Relaxed structures from a DFT study of gaseous GeMe3; name: trimethylgermanium

They can include metastable forms and fragments. An ion may have rearranged or come apart. Learned potentials proposed many of the starting structures.

The neutral form of GeMe3 (3 C, 1 Ge and 9 H atoms, doublet), relaxed in ωB97X-D3(BJ):
13
pbc="F F F"
Ge -0.31 -0.619 -0.139
C 0.999 -0.205 -1.543
H 0.514 -0.132 -2.527
H 1.479 0.763 -1.319
H 1.782 -0.976 -1.593
C -1.667 0.799 -0.078
H -1.177 1.763 0.14
H -2.41 0.602 0.708
H -2.19 0.887 -1.042
C 0.607 -0.714 1.594
H 1.089 0.256 1.805
H 1.384 -1.492 1.588
H -0.102 -0.932 2.406

The cation of GeMe3 (3 C, 1 Ge and 9 H atoms, charge +1, singlet), relaxed in ωB97X-D3(BJ):
13
pbc="F F F"
Ge -0.004 -0.005 -0.001
C 1.041 -0.177 -1.586
H 0.505 0.176 -2.476
H 1.967 0.409 -1.455
H 1.342 -1.23 -1.713
C -1.697 0.869 -0.065
H -1.533 1.92 -0.359
H -2.217 0.833 0.901
H -2.317 0.406 -0.85
C 0.652 -0.695 1.65
H 0.552 0.071 2.436
H 1.694 -1.031 1.573
H 0.013 -1.546 1.944

The anion of GeMe3 (3 C, 1 Ge and 9 H atoms, charge -1, singlet), relaxed in ωB97X-D3(BJ):
13
pbc="F F F"
Ge -0.493 -0.974 -0.218
C 0.94 -0.215 -1.457
H 0.537 -0.065 -2.476
H 1.317 0.759 -1.089
H 1.797 -0.908 -1.538
C -1.578 0.749 -0.082
H -0.928 1.618 0.14
H -2.336 0.673 0.719
H -2.113 0.951 -1.028
C 0.562 -0.686 1.505
H 0.979 0.339 1.556
H 1.4 -1.403 1.578
H -0.084 -0.839 2.389
